Relaxed surfaces of Fe3Al13 (R3c)

Miller indices refer to the conventional cell with roughly a = 14.5 Å, c = 7.7 Å. A slab's termination, or an adsorbate's site, needn't be the most stable one. Unless it was free, the lattice is the bulk crystal's, which may come from another functional.

A (10-11) slab (52 Al and 12 Fe atoms), relaxed in r2SCAN with the first 23 atoms held:
64
Lattice="8.6872 0 0 -3.2226 8.0673 0 0 0 26.4423" pbc="T T F"
Al -1.088 3.041 11.418
Al 1.798 6.911 11.375
Al 1.871 4.249 11.505
Fe 7.575 0.558 11.616
Al 5.393 1.528 12.106
Al 1.049 1.564 12.124
Al -0.581 5.59 12.113
Fe 3.231 2.531 12.619
Al 5.674 4.281 12.83
Al 5.751 6.971 12.766
Al 3.154 0.058 12.857
Al 3.251 7.409 13.585
Fe 1.152 6.14 13.736
Al 7.498 1.824 13.754
Al 3.196 4.718 13.811
Al 0.677 3.737 13.861
Al 4.629 2.578 14.633
Al -1.116 6.53 14.676
Al 2.13 1.658 14.762
Fe 5.274 5.586 14.874
Al 6.985 3.92 15.363
Al 1.063 7.946 15.371
Al 5.406 7.967 15.381
Al 0.086 2.597 7.069
Al 0.928 5.139 7.097
Al 5.436 8.006 7.26
Al 2.865 7.083 7.392
Fe 6.77 1.311 7.546
Al 4.343 1.505 7.761
Al -1.594 6.119 7.958
Al 4.573 5.151 8.3
Fe 2.048 0.684 8.46
Al 2.221 3.141 8.615
Al 6.437 3.286 8.718
Al 0.629 7.175 8.907
Fe 2.369 5.471 9.408
Al -0.075 1.45 9.46
Al 0.024 4.577 9.569
Al 6.162 0.55 9.65
Al -1.877 7.406 10.332
Al 3.288 1.258 10.434
Fe 6.372 5.012 10.529
Al 4.269 3.749 10.594
Al 4.311 6.423 10.588
Fe 0.018 2.308 15.85
Al 0.815 5.19 16.088
Al 3.266 6.364 16.068
Al 6.461 1.288 16.183
Al 4.407 4.154 16.836
Fe 4.095 1.686 16.865
Al 2.156 0.228 17.016
Al -2.221 5.934 17.03
Al 2.029 3.003 17.159
Al -0.502 3.648 17.87
Fe 2.257 5.355 18.013
Al 1.972 7.789 18.019
Al -0.27 0.934 18.116
Al 5.707 2.371 18.627
Al 0.023 6.122 18.838
Al 4.262 6.471 18.845
Fe -2.085 7.272 18.942
Al 2.829 1.079 19.295
Al 3.46 3.741 19.38
Al 6.331 4.874 19.479

A (10-11) slab (52 Al and 12 Fe atoms), relaxed in r2SCAN with the first 23 atoms held:
64
Lattice="8.6872 0 0 -3.2226 8.0673 0 0 0 26.399" pbc="T T F"
Al 6.985 3.92 11.058
Al 1.063 7.946 11.065
Al 5.406 7.967 11.076
Fe 0.031 2.285 11.571
Al 3.219 6.271 11.718
Al 6.45 1.296 11.809
Al 0.75 5.202 11.782
Al 4.553 4.113 12.538
Fe 4.153 1.693 12.689
Al -2.209 5.985 12.706
Al 2.098 0.36 12.814
Al 2.075 3.063 12.764
Al -0.444 3.601 13.585
Al 2.135 7.798 13.628
Al -0.371 0.939 13.715
Fe 2.11 5.315 13.826
Al 5.864 2.28 14.323
Al -0.072 6.286 14.316
Al 4.272 6.321 14.334
Fe -2.234 7.289 14.829
Al 3.432 0.971 15.04
Al 3.508 3.661 14.976
Al 6.377 4.816 15.067
Al -1.017 2.974 6.981
Al 1.862 4.127 7.077
Al 2.467 6.781 7.157
Fe 7.405 0.566 7.507
Al 1.053 1.394 7.614
Al 5.289 1.699 7.596
Al -0.423 5.479 7.824
Al 5.631 6.921 8.325
Al 3.319 0.059 8.443
Fe 3.073 2.498 8.436
Al 5.761 4.19 8.551
Al 7.501 1.902 9.424
Al 3.259 4.809 9.359
Al 3.208 7.569 9.428
Al 0.862 3.677 9.573
Fe 1.217 6.151 9.559
Al 4.548 2.605 10.338
Al -1.132 6.554 10.299
Al 2.087 1.537 10.418
Fe 5.287 5.562 10.587
Al 1.063 4.033 15.804
Fe -1.067 2.827 15.901
Al 0.968 1.366 15.978
Al 2.016 6.555 16.023
Al 7.126 0.449 16.086
Al -0.804 7.227 16.772
Al 5.3 3.264 16.901
Fe 2.942 2.397 17.041
Al 5.394 6.447 16.997
Al 4.673 0.674 17.505
Al -1.117 4.557 17.723
Al 3.097 4.716 17.843
Fe 3.258 7.174 17.988
Al 0.765 2.761 18.196
Al 6.923 1.717 18.471
Al 0.978 6.365 18.717
Fe -1.457 6.536 18.891
Al 2.427 0.762 19.007
Al 5.332 7.897 19.226
Al 4.386 2.696 19.351
Al 5.247 5.231 19.37

A (01-12) slab (78 Al and 18 Fe atoms), relaxed in r2SCAN with the first 38 atoms held:
96
Lattice="8.6872 0 0 0 14.3849 0 0 0 25.1017" pbc="T T F"
Al 2.641 0.008 10.724
Al 0.286 1.535 10.68
Al 4.629 5.657 10.68
Al 6.985 7.184 10.724
Al 0.75 8.655 10.789
Al 5.093 12.922 10.789
Al 6.474 2.297 11.212
Al 2.13 4.896 11.212
Al 6.479 9.771 11.258
Al 2.135 11.806 11.258
Fe 4.375 1.234 11.922
Fe 0.031 5.959 11.922
Al 4.553 8.026 11.956
Al 0.209 13.551 11.956
Al 6.418 0 12.633
Al 2.106 2.008 12.582
Al 4.285 3.585 12.561
Al 8.629 3.608 12.561
Al 6.45 5.185 12.582
Al 2.075 7.192 12.633
Fe 2.11 9.682 12.56
Al 4.272 10.808 12.557
Al 8.615 10.769 12.557
Fe 6.454 11.896 12.56
Al 8.243 8.044 13.122
Al 3.9 13.533 13.122
Fe 8.497 1.255 13.187
Fe 4.153 5.937 13.187
Al 6.442 2.387 13.902
Al 2.098 4.805 13.902
Al 6.377 9.798 13.892
Al 2.033 11.779 13.892
Al 3.508 8.728 14.334
Al 7.852 12.85 14.334
Al 3.972 1.463 14.443
Al 8.316 5.729 14.443
Al 5.864 7.201 14.378
Al 1.52 14.377 14.378
Al 8.401 7.112 7.142
Al 1.797 5.587 7.215
Al 5.89 1.341 7.302
Al 3.361 2.476 7.543
Al 7.712 4.604 7.566
Al 3.28 9.483 7.689
Al 7.617 12.081 7.671
Al 1.502 0.758 8.312
Al 5.904 6.486 8.307
Fe 1.263 8.452 8.462
Fe 5.666 13.146 8.529
Al 5.375 3.737 8.703
Al 7.563 9.13 8.714
Al 5.367 10.776 8.736
Al 1.056 10.85 8.718
Al 3.257 12.593 8.692
Al 7.625 0.09 8.845
Al 1.058 3.425 8.786
Fe 7.47 2.523 8.936
Al 3.291 7.129 8.862
Fe 3.121 4.691 8.98
Al 0.773 6.319 9.541
Al 5.047 0.822 9.593
Fe 5.274 8.445 9.563
Fe 0.947 13.164 9.555
Al 3.194 2.611 10.223
Al 7.496 4.593 10.224
Al 3.147 9.483 10.276
Al 7.479 12.126 10.258
Al 1.067 9.39 14.83
Al 5.42 12.22 14.846
Al 0.967 2.585 14.922
Al 5.361 4.618 14.918
Al 7.736 0.796 15.464
Al 3.346 6.339 15.552
Fe 7.599 8.43 15.55
Fe 3.235 13.177 15.562
Fe 1.098 4.686 16.128
Fe 5.449 2.519 16.178
Al 3.16 3.392 16.285
Al 5.226 0.094 16.393
Al 7.519 3.772 16.398
Al 0.878 7.119 16.365
Al 5.323 9.12 16.442
Al 7.52 10.767 16.369
Al 3.145 10.861 16.39
Al 0.939 12.607 16.46
Fe 2.92 8.472 16.643
Fe 7.213 13.14 16.581
Al 2.629 0.75 16.794
Al 6.918 6.501 16.806
Al 0.929 9.527 17.419
Al 5.29 12.03 17.438
Al 0.866 2.543 17.607
Al 5.177 4.579 17.566
Al 7.066 1.366 17.801
Al 2.413 5.49 17.917
Al 4.436 7.09 17.959

A (11-20) slab (52 Al and 12 Fe atoms), relaxed in r2SCAN:
64
Lattice="7.644 0 0 2.548 8.3051 0 0 0 28.5249" pbc="T T F"
Al 3.996 0.034 7.226
Al 2.679 4.128 7.198
Al 8.795 6.323 7.776
Al 1.297 1.946 7.998
Al 6.28 1.665 8.321
Fe 3.866 2.163 8.33
Al 5.182 4.199 8.313
Al 3.88 6.59 8.338
Fe 6.322 6.337 8.457
Al 7.653 4.522 9.448
Fe 0.016 0.003 9.543
Al 2.656 0.302 9.453
Al 7.705 7.853 9.605
Al 2.656 3.689 9.779
Al 8.168 2.123 10.641
Al 4.742 2.204 10.578
Al 2.056 6.144 10.561
Al 5.549 6.061 10.622
Al 6.441 0.28 11.729
Al 3.868 8.007 11.655
Fe 1.287 4.136 11.792
Al 6.467 3.866 11.98
Al 3.815 4.439 12.065
Al 3.874 0.012 12.169
Al 2.57 2.253 12.695
Al 7.698 6.041 12.725
Fe 5.148 2.032 13.021
Fe 5.135 6.309 13.02
Al 7.647 2.005 13.439
Al 2.623 6.405 13.426
Al 1.937 0.027 14.241
Al 1.379 4.169 14.208
Al 5.759 0.027 14.284
Al 5.201 4.169 14.317
Al 3.825 2.005 15.086
Al 6.445 6.405 15.099
Fe 1.326 2.032 15.504
Fe 8.957 6.309 15.505
Al 6.392 2.253 15.83
Al 3.876 6.041 15.8
Al 0.052 0.012 16.356
Al 2.645 3.866 16.545
Al 7.637 4.439 16.46
Fe 5.109 4.136 16.733
Al 2.619 0.28 16.796
Al 7.69 8.007 16.87
Al 4.346 2.123 17.884
Al 0.92 2.204 17.946
Al 9.371 6.061 17.903
Al 5.878 6.144 17.964
Al 6.478 3.689 18.745
Al 3.883 7.853 18.92
Fe 3.838 0.003 18.982
Al 6.477 0.302 19.072
Al 3.831 4.522 19.077
Fe 2.5 6.337 20.068
Al 2.458 1.665 20.204
Fe 7.688 2.163 20.194
Al 1.36 4.199 20.212
Al 7.702 6.59 20.186
Al 5.119 1.946 20.527
Al 4.973 6.323 20.749
Al 0.174 0.034 21.299
Al 6.501 4.128 21.327

A (10-10) slab (78 Al and 18 Fe atoms), relaxed in r2SCAN with the first 32 atoms held:
96
Lattice="7.644 0 0 0 14.3849 0 0 0 25.1224" pbc="T T F"
Al 6.394 0.852 11.241
Al 0.024 5.657 11.223
Al 3.846 8.728 11.223
Al 2.572 13.533 11.241
Fe 1.286 1.234 11.343
Fe 5.108 13.151 11.343
Al 1.923 3.585 11.445
Al 5.745 3.576 11.431
Al 1.923 10.808 11.431
Al 5.745 10.8 11.445
Fe 2.56 5.937 11.502
Al 5.087 6.359 11.524
Al 1.265 8.026 11.524
Fe 6.382 8.448 11.502
Al 3.813 1.463 11.698
Al 7.635 12.922 11.698
Al 7.635 2.297 13.142
Al 3.813 12.088 13.142
Al 3.856 4.613 13.16
Al 0.034 9.771 13.16
Al 1.366 0 13.505
Al 5.188 0 13.505
Fe 5.108 2.489 13.518
Al 1.308 5.185 13.521
Al 3.197 7.201 13.487
Al 7.019 7.184 13.487
Al 5.13 9.2 13.521
Fe 1.286 11.896 13.518
Al 6.404 4.587 13.835
Al 2.582 9.798 13.835
Al 2.572 2.387 13.9
Al 6.394 11.998 13.9
Al 1.297 1.361 6.946
Al 5.119 13.024 6.946
Al 3.1 3.548 7.084
Al 0.268 6.391 7.12
Al 4.09 7.994 7.12
Al 6.922 10.837 7.084
Al 6.334 0.898 7.217
Al 7.289 3.656 7.204
Al 3.467 10.729 7.204
Al 2.512 13.487 7.217
Al 5.265 5.658 7.329
Al 1.443 8.727 7.329
Fe 3.817 1.158 7.448
Fe 2.758 5.93 7.427
Fe 6.58 8.455 7.427
Fe 7.639 13.227 7.448
Al 5.141 2.642 8.858
Al 1.319 11.743 8.858
Al 1.332 4.897 9.051
Al 5.154 9.488 9.051
Al 4.537 0.014 9.346
Al 2.6 1.991 9.338
Al 6.418 7.114 9.336
Al 2.596 7.271 9.336
Al 6.422 12.394 9.338
Al 0.715 14.371 9.346
Fe 6.403 4.688 9.413
Fe 2.581 9.697 9.413
Al 3.912 4.975 9.541
Al 0.09 9.41 9.541
Al 0.034 2.618 9.696
Al 3.856 11.767 9.696
Al 6.387 1.523 15.416
Al 2.565 12.861 15.416
Fe 0.002 5.976 15.503
Al 5.105 6.266 15.527
Al 1.283 8.119 15.527
Fe 3.824 8.409 15.503
Fe 1.262 1.287 15.621
Al 4.507 3.579 15.558
Al 0.685 10.806 15.558
Fe 5.084 13.098 15.621
Al 3.76 0.818 15.687
Al 0.633 3.642 15.651
Al 4.455 10.743 15.651
Al 7.582 13.567 15.687
Al 2.526 5.808 15.841
Al 6.348 8.577 15.841
Al 2.562 2.67 17.311
Al 6.384 11.715 17.311
Al 6.382 4.895 17.443
Al 2.56 9.49 17.443
Fe 3.908 4.706 17.461
Fe 0.086 9.679 17.461
Al 5.483 0.034 17.71
Al 1.661 14.35 17.71
Al 7.636 2.094 17.802
Al 3.963 7.088 17.793
Al 0.141 7.297 17.793
Al 3.814 12.291 17.802
Al 5.067 2.635 18.056
Al 1.245 11.75 18.056
Al 1.483 5.02 18.16
Al 5.305 9.365 18.16

A (21-31) slab (78 Al and 18 Fe atoms), relaxed in r2SCAN with the first 36 atoms held:
96
Lattice="8.6872 0 0 0.9806 13.1107 0 0 0 26.0087" pbc="T T F"
Al 1.009 5.365 10.828
Al 8.58 9.729 10.921
Al 8.243 3.114 11.079
Al 3.508 4.502 11.173
Al 2.075 2.238 11.523
Fe 4.212 10.867 11.56
Al 5.61 12.874 11.735
Al 5.329 6.352 11.821
Fe 7.597 5.375 12.106
Fe 8.718 0.966 12.165
Al 0.977 7.663 12.228
Al 8.478 11.917 12.388
Al 5.864 3.701 12.473
Al 6.373 10.246 12.5
Al 2.03 10.268 12.467
Al 4.237 8.613 12.622
Al 3.111 12.901 12.664
Fe 3.032 6.444 12.782
Fe 4.153 2.012 12.876
Al 6.45 1.094 13.174
Al 7.195 7.608 13.297
Fe 8.555 9.652 13.411
Al 0.954 5.293 13.527
Al 8.316 2.948 13.739
Al 3.432 4.269 13.853
Al 4.135 10.83 14.044
Al 2.098 1.989 14.215
Al 4.285 0.198 14.5
Al 8.629 0.211 14.481
Al 7.122 5.234 14.508
Al 4.743 6.747 14.492
Al 2.311 8.239 14.463
Al 7.455 11.475 14.837
Al 5.358 2.729 14.93
Al 6.001 9.224 15.088
Al 1.266 10.612 15.182
Al 3.088 10.27 7.246
Al 4.771 12.275 7.208
Al 5.481 9.124 7.533
Fe 6.426 4.747 7.702
Al 7.439 6.869 7.735
Al 4.85 6.463 7.808
Al 8.496 13.099 7.91
Al 9.244 10.596 8.197
Fe 2.241 12.378 8.199
Al 3.015 1.42 8.281
Al 6.497 2.427 8.33
Al 4.22 3.905 8.293
Al 8.655 4.186 8.307
Al 2.275 5.801 8.364
Fe 3.362 8.127 8.378
Al 1.006 8.06 8.805
Fe 5.214 0.373 8.891
Fe 7.504 8.993 8.882
Al 6.712 11.21 9.023
Al 0.631 1.564 9.111
Fe 2.087 3.546 9.414
Al 4.187 12.252 9.665
Al 2.82 9.976 9.817
Al 6.338 4.706 9.984
Al 5.313 8.938 10.101
Al 4.526 2.13 10.412
Al 7.537 7.2 10.442
Al 6.959 0.743 10.481
Al 3.115 7.255 10.508
Al 1.611 12.295 10.461
Fe 1.077 3.861 15.535
Al 8.525 8.344 15.497
Al 2.436 5.87 15.741
Fe 6.523 7.073 16.048
Al 3.084 12.446 15.962
Fe 5.34 11.432 16.243
Al 5.324 4.905 16.332
Al 6.347 0.585 16.379
Al 7.533 3.35 16.433
Al 3.601 9.656 16.362
Al 0.985 1.635 16.604
Al 3.163 3.318 16.732
Al 8.696 5.958 16.664
Fe 9.409 12.498 16.72
Fe 1.869 8.034 16.914
Al 4.28 7.134 17.183
Fe 5.419 2.644 17.333
Al 3.88 0.76 17.492
Al 7.519 11.211 17.487
Al 5.928 9.131 17.771
Al 1.417 10.418 17.805
Al 0.825 3.878 18.204
Al 8.385 8.257 18.176
Al 4.109 11.334 18.422
Al 7.556 1.635 18.502
Al 6.605 6.313 18.48
Al 2.19 6.224 18.634
Al 1.159 0.05 18.666
Al 4.605 4.515 18.79
Al 3.305 8.773 19.042

A (02-21) slab (78 Al and 18 Fe atoms), relaxed in r2SCAN with the first 37 atoms held:
96
Lattice="9.7439 0 0 -0.8742 9.7046 0 0 0 28.4642" pbc="T T F"
Al 8.493 0.907 11.737
Fe 3.837 0.508 11.899
Al 2.047 2.24 11.94
Al 7.927 5.697 11.915
Al 3.017 5.47 12.085
Fe 5.836 4.556 12.627
Al 0.144 9.583 12.754
Al 0.748 4.356 13.008
Al 5.054 9.392 12.964
Al 7.861 3.287 13.109
Al 2.581 8.125 13.098
Al 7.441 8.154 13.082
Al 5.177 2.26 13.204
Al 0.091 6.938 13.245
Al 5.013 6.747 13.361
Fe 0.162 2.038 13.555
Al 3.014 1.022 14.151
Al 7.836 0.888 14.33
Fe 2.161 6.054 14.313
Al 4.046 4.427 14.354
Al 7.176 5.683 14.499
Fe 6.013 8.408 15.042
Al 1.786 3.191 15.169
Al 6.27 3.322 15.422
Al 1.156 8.063 15.378
Al 0.582 0.625 15.497
Al 5.442 0.607 15.523
Al 0.116 5.487 15.512
Al 3.785 7.546 15.619
Al 8.901 2.9 15.659
Al 8.269 7.785 15.775
Fe 4.014 2.531 15.97
Al 2.746 5.281 16.566
Al 3.055 0.367 16.744
Fe 7.835 4.882 16.727
Al 6.045 6.614 16.768
Al 7.889 0.139 16.913
Al 3.78 1.245 7.079
Al 6.979 7.625 7.125
Fe 8.509 5.81 7.244
Al 9.174 0.522 7.266
Al 0.104 7.743 7.433
Al 8.261 3.579 8.014
Al 6.049 5.268 7.955
Al 2.982 8.448 8.05
Al 5.619 9.681 8.024
Fe 1.875 0.123 8.081
Al 3.47 3.679 8.238
Al 0.785 5.049 8.162
Al 5.804 2.503 8.329
Al 0.992 2.298 8.554
Fe 5.133 7.417 8.825
Al 3.117 6.125 9.34
Al 8.031 6.504 9.358
Fe 7.919 1.621 9.453
Al 3.213 1.27 9.695
Al -0.797 9.68 9.653
Fe 1.994 4.072 10.2
Al 6.652 8.576 10.307
Al 1.37 8.621 10.399
Al 6.92 3.655 10.51
Al 5.871 1.077 10.647
Al -0.226 3.199 10.739
Al 0.648 6.031 10.699
Al 5.5 5.977 10.682
Al 3.979 8.221 10.795
Al 4.257 3.412 10.95
Fe 8.865 7.873 11.254
Fe 0.084 8.943 17.363
Al 5.024 4.284 17.589
Al 0.238 4.117 17.794
Al 4.672 8.769 17.835
Al 2.595 2.834 17.859
Al 7.533 2.78 17.97
Al 2.019 7.627 18.033
Al 0.189 1.43 18.061
Al 5.007 1.615 18.056
Al 9.103 6.653 18.126
Fe 4.111 6.458 18.278
Al 7.038 5.317 19.048
Al 8.186 8.844 19.127
Fe 7.086 0.729 19.18
Al 2.199 0.4 19.434
Al 2.18 5.152 19.38
Fe 1.123 2.929 19.699
Al 5.817 7.679 19.858
Al 6.01 2.8 20.219
Al 4.708 5.137 20.341
Al 4.955 0.322 20.444
Al 8.856 1.847 20.476
Al -0.34 4.792 20.503
Fe 8.026 6.897 20.471
Al 0.523 7.476 20.533
Al 3.163 7.5 20.501
Al 3.338 2.616 20.551
Al 7.389 8.988 21.579

A (31-42) slab (104 Al and 24 Fe atoms), relaxed in r2SCAN with the first 52 atoms held:
128
Lattice="8.6872 0 0 4.2031 20.507 0 0 0 24.2965" pbc="T T F"
Al 8.243 1.172 10.343
Al 8.833 18.264 10.331
Al 2.851 8.139 10.356
Al 7.459 13.913 10.368
Al 1.009 3.429 10.536
Al 3.164 5.309 10.548
Al 5.252 15.566 10.539
Al 2.075 0.226 10.607
Al 7.508 5.293 10.564
Al 5.321 7.105 10.635
Al 4.176 10.479 10.607
Al 9.596 15.538 10.567
Al 3.508 2.515 10.706
Al 6.655 9.412 10.726
Al 10.417 12.795 10.834
Al 11.701 17.198 10.784
Fe 4.234 19.361 10.987
Al 6.334 18.109 11.247
Fe 3.091 14.777 11.344
Al 8.58 7.691 11.481
Al 10.345 10.23 11.557
Al 5.329 4.202 11.704
Al 5.864 1.475 11.825
Fe 7.597 3.189 11.792
Al 7.966 11.717 11.837
Fe 8.356 20.247 11.89
Al 10.653 19.289 12.002
Al 5.534 13.186 12.1
Al 7.357 15.809 12.196
Fe 4.212 8.681 12.33
Al 9.664 5.409 12.359
Fe 3.032 4.105 12.663
Al 8.316 0.489 12.919
Al 4.237 6.264 12.931
Al 5.61 10.615 12.894
Al 9.224 14.029 12.906
Al 2.03 7.916 13.102
Al 6.373 7.889 13.13
Al 10.677 16.286 13.099
Al 4.145 18.167 13.111
Al 8.489 18.151 13.128
Al 0.954 2.83 13.17
Al 3.055 13.083 13.17
Al 6.301 19.963 13.198
Al 3.432 1.762 13.289
Al 8.478 9.549 13.348
Al 4.489 15.373 13.269
Al 7.195 5.146 13.397
Fe 9.699 11.711 13.551
Al 3.111 10.46 13.81
Fe 8.555 7.128 13.907
Al 5.358 0.041 14.044
Al 9.489 10.552 6.934
Fe 6.366 3.391 7.351
Al 6.466 0.951 7.549
Al 3.084 0.02 7.639
Al 4.773 5.063 7.725
Al 4.185 2.456 7.805
Al 8.595 2.781 7.814
Al 7.362 5.486 7.836
Al 2.681 8.772 7.774
Al 10.734 12.85 7.791
Al 7.512 17.809 7.821
Al 5.948 15.535 7.942
Fe 9.303 19.371 7.941
Al 4.41 10.949 8.001
Al 6.238 12.844 7.951
Al 5.272 7.732 8.096
Al 6.889 9.904 8.064
Al 8.592 14.717 8.053
Al 0.559 0.042 8.233
Al 2.188 4.341 8.171
Al 10.017 17.112 8.168
Fe 3.255 6.578 8.605
Al 3.137 15.272 8.736
Fe 2.001 1.936 8.806
Al 9.6 6.536 8.998
Al 5.044 17.912 8.952
Al 8.537 11.836 9.121
Al 11.285 19.389 9.158
Fe 7.383 7.497 9.34
Al 9.149 9.171 9.294
Fe 10.882 10.916 9.297
Al 6.309 2.954 9.58
Al 4.721 0.339 9.673
Al 4.103 12.996 9.79
Fe 7.386 16.315 9.868
Fe 6.227 11.768 10.228
Al 7.079 2.565 14.08
Al 6.823 14.251 14.264
Al 4.732 4.007 14.374
Fe 8.56 15.996 14.435
Al 6.304 17.054 14.405
Fe 5.077 12.582 14.504
Al 2.286 5.441 14.602
Al 7.429 11.623 14.567
Fe 1.1 1.025 14.846
Al 4.194 8.182 14.765
Al 10.618 18.256 14.826
Fe 3.92 16.874 15.12
Al 9.18 13.438 15.514
Al 5.204 19.205 15.514
Al 2.48 2.877 15.655
Al 7.309 8.628 15.685
Al 9.62 10.404 15.665
Al 10.635 15.677 15.714
Al 7.635 0.388 15.794
Al 8.437 5.464 15.786
Al 2.916 12.295 15.759
Al 4.553 14.646 15.789
Al 3.25 0.255 15.921
Fe 6.501 4.02 15.869
Al 9.969 7.576 15.891
Al 5.926 6.295 16.123
Al 5.405 10.665 16.103
Al 8.195 18.083 16.134
Al 8.692 2.924 16.208
Al 5.426 1.874 16.29
Fe 9.732 19.907 16.299
Al 7.395 15.501 16.584
Al 6.635 12.975 16.721
Fe 1.963 4.992 16.783
Fe 5.173 8.423 16.791
Al 3.103 9.56 16.833
Al 4.299 4.261 17.052
Al 5.368 17.159 17.12
Al 11.608 18.453 17.145
Al 3.463 6.828 17.233

A (13-41) slab (104 Al and 24 Fe atoms), relaxed in r2SCAN with the first 46 atoms held:
128
Lattice="9.7439 0 0 3.1235 14.8837 0 0 0 26.8219" pbc="T T F"
Al 6.045 8.625 11.129
Al 8.901 4.752 11.285
Al 2.746 7.298 11.37
Al 4.745 10.973 11.453
Fe 4.014 4.504 11.698
Fe 7.835 6.974 11.652
Al 0.582 2.547 11.869
Al 5.442 2.538 11.9
Al 2.115 9.995 11.895
Fe 6.887 0.582 12.062
Fe 6.159 13.003 12.137
Al 9.175 9.054 12.319
Al 11.174 12.712 12.433
Al 2.03 0.365 12.493
Al 5.016 6.655 12.666
Fe 4.16 8.958 12.723
Al 8.044 11.477 12.704
Al 9.926 6.543 12.926
Al 7.783 14.838 12.888
Al 9.143 0.231 12.958
Al 3.055 2.708 13.133
Al 7.889 2.548 13.367
Al 2.569 5.41 13.44
Al 7.453 5.388 13.464
Al 4.114 12.855 13.455
Al 7.012 8.19 13.616
Al 2.09 8.122 13.828
Al 5.784 10.572 13.875
Al 4.963 4.313 13.988
Al 10.268 10.779 14.072
Fe 0.964 1.859 14.177
Al 9.885 4.17 14.159
Al 10.042 14.329 14.278
Al 3.155 10.456 14.434
Al 6.744 13.002 14.518
Al 5.62 1.793 14.601
Fe 8.012 10.208 14.847
Fe 11.833 12.678 14.801
Al 2.989 0.815 15.044
Al 9.44 8.242 15.049
Al 4.58 8.251 15.018
Fe 10.885 6.286 15.211
Fe 7.033 3.823 15.285
Al 3.429 14.758 15.467
Al 2.304 3.532 15.582
Al 6.028 6.069 15.641
Al 3.552 5.556 7.155
Al 2.997 9.29 7.391
Al 11.824 11.774 7.359
Al 7.009 11.333 7.596
Al 5.264 14.419 7.737
Al 10.609 14.1 7.824
Al 2.089 2.861 7.885
Al 9.712 7.747 7.851
Al 7.906 13.957 7.913
Al 4.954 3.19 8.009
Al 5.031 7.688 8.071
Al 8.889 1.43 8.247
Fe 5.8 5.392 8.164
Al 10.787 5.276 8.29
Al 7.854 4.166 8.484
Al 4.494 11.753 8.509
Fe 3.66 1.2 8.569
Fe 3.122 13.788 8.621
Al 9.4 11.777 8.676
Fe 2.21 7.381 8.95
Fe 5.831 9.892 9.114
Al 7.337 6.948 9.151
Al 10.865 9.576 9.362
Al 5.895 0.972 9.517
Fe 9.963 3.297 9.534
Al 3.997 5.676 9.64
Al 8.199 9.47 9.609
Al 1.26 1.035 9.654
Al 3.755 9.139 9.905
Al 11.887 11.951 9.996
Al 7.003 11.75 10.238
Al 3.276 2.676 10.328
Al 6.659 14.568 10.328
Al 9.936 7.132 10.373
Al 11.503 14.647 10.389
Al 7.854 2.446 10.634
Al 6.232 4.994 10.669
Al 1.769 4.817 10.826
Al 4.146 13.473 10.795
Al 9.063 13.386 10.982
Fe 9.829 11.064 11.102
Al 9.006 12.371 15.819
Fe 8.168 14.659 15.777
Al 9.034 2.375 15.923
Al 3.37 5.93 16.117
Al 4.207 12.288 16.058
Al 8.763 5.676 16.265
Al 7.013 8.419 16.294
Al 4.986 3.677 16.542
Al 6.574 11.087 16.5
Al 1.98 8.205 16.564
Al 11.447 11.131 16.634
Al 6.786 1.419 16.834
Al 11.091 13.855 16.794
Al 9.017 9.981 17.138
Al 4.066 9.863 17.161
Al 6.261 13.744 17.191
Al 1.532 1.541 17.425
Fe 4.924 7.593 17.408
Al 4.132 1.336 17.532
Al 1.282 5.195 17.618
Al 7.336 4.001 17.749
Fe 8.999 0.883 17.88
Fe 3.091 3.551 17.854
Fe 5.126 11.803 18.181
Al 8.799 14.067 18.195
Al 7.033 6.762 18.418
Fe 11.074 9.624 18.424
Al 3.869 13.883 18.368
Al 4.306 5.553 18.533
Al 9.883 7.53 18.568
Al 9.668 3.095 18.711
Fe 8.947 5.381 18.695
Al 6.109 9.499 18.758
Al 3.141 8.196 18.967
Al 10.06 11.792 19.002
Al 7.328 11.863 19.081
Al 3.02 11.264 19.19
Al 5.073 3.077 19.285
Al 7.204 1.655 19.444
Al 11.232 14.069 19.534
Al 8.714 9.623 19.742
